Relaxed crystal structures

BaSr2RhO5 (Immm), relaxed in r2SCAN:
{"group": "Immm", "cell": {"a": 3.822, "b": 5.999, "c": 11.838}, "sites": [["Ba", "2a", 0, 0, 0], ["Sr", "4j", 0.5, 0, 0.2867], ["Rh", "2c", 0.5, 0.5, 0], ["O", "2d", 0.5, 0, 0.5], ["O", "8l", 0, 0.2356, 0.3728]]}

Ba2ReO4 (I4/mmm), relaxed in r2SCAN:
{"group": "I4/mmm", "cell": {"a": 4.023, "c": 13.456}, "sites": [["Ba", "4e", 0, 0, 0.3534], ["Re", "2a", 0, 0, 0], ["O", "4c", 0, 0.5, 0], ["O", "4e", 0, 0, 0.1537]]}

BaLaMoO4 (I4mm), relaxed in r2SCAN:
{"group": "I4mm", "cell": {"a": 4.074, "c": 12.815}, "sites": [["La", "2a", 0, 0, 0.358], ["Ba", "2a", 0, 0, 0.6421], ["Mo", "2a", 0, 0, -0.0027], ["O", "4b", 0, 0.5, 0.9878], ["O", "2a", 0, 0, 0.176], ["O", "2a", 0, 0, 0.8358]]}

RaBaReO4 (I4mm), relaxed in r2SCAN:
{"group": "I4mm", "cell": {"a": 4.049, "c": 13.707}, "sites": [["Ba", "2a", 0, 0, 0.3545], ["Ra", "2a", 0, 0, 0.6468], ["Re", "2a", 0, 0, -0.0025], ["O", "4b", 0, 0.5, 0.9961], ["O", "2a", 0, 0, 0.1492], ["O", "2a", 0, 0, 0.8477]]}

KBaRuO4 (Cmcm), relaxed in r2SCAN:
{"group": "Cmcm", "cell": {"a": 5.552, "b": 13.35, "c": 5.563}, "sites": [["Ba", "4c", 0, 0.6012, 0.25], ["K", "4c", 0, 0.8998, 0.25], ["Ru", "4c", 0, 0.2499, 0.25], ["O", "8d", 0.25, 0.25, 0], ["O", "4c", 0, 0.398, 0.25], ["O", "4c", 0, 0.1064, 0.25]]}

RaBaReO4 (P4/nmm), relaxed in r2SCAN:
{"group": "P4/nmm", "origin": 1, "cell": {"a": 4.049, "c": 13.695}, "sites": [["Ra", "2c", 0, 0.5, 0.6058], ["Ba", "2c", 0, 0.5, 0.8985], ["Re", "2c", 0, 0.5, 0.2443], ["O", "4f", 0, 0, 0.2442], ["O", "2c", 0, 0.5, 0.094], ["O", "2c", 0, 0.5, 0.3958]]}

KBaRuO4 (C2/m), relaxed in r2SCAN:
{"group": "C2/m", "cell": {"a": 13.964, "b": 3.944, "c": 7.865, "beta": 107.15}, "sites": [["Ba", "4i", 0.6492, 0, 0.083], ["K", "4i", 0.6493, 0, 0.5725], ["Ru", "4i", -0.0016, 0, 0.2559], ["O", "2a", 0, 0, 0], ["O", "2c", 0, 0, 0.5], ["O", "4i", 0.497, 0, 0.2443], ["O", "4i", 0.1424, 0, 0.319], ["O", "4i", 0.8513, 0, 0.1657]]}

KBaRuO4 (C2/m), relaxed in r2SCAN:
{"group": "C2/m", "cell": {"a": 13.844, "b": 3.949, "c": 7.862, "beta": 105.71}, "sites": [["Ba", "4i", 0.6487, 0, 0.3168], ["K", "4i", 0.6498, 0, 0.8272], ["Ru", "2a", 0, 0, 0], ["Ru", "2c", 0, 0, 0.5], ["O", "2b", 0, 0.5, 0], ["O", "2d", 0, 0.5, 0.5], ["O", "4i", -0.0017, 0, 0.2499], ["O", "4i", 0.1448, 0, 0.0798], ["O", "4i", 0.1467, 0, 0.5604]]}

KBaRuO4 (P4/nmm), relaxed in r2SCAN:
{"group": "P4/nmm", "origin": 1, "cell": {"a": 3.943, "c": 13.415}, "sites": [["K", "2c", 0, 0.5, 0.5959], ["Ba", "2c", 0, 0.5, 0.8948], ["Ru", "2c", 0, 0.5, 0.2557], ["O", "4f", 0, 0, 0.2464], ["O", "2c", 0, 0.5, 0.1009], ["O", "2c", 0, 0.5, 0.3931]]}
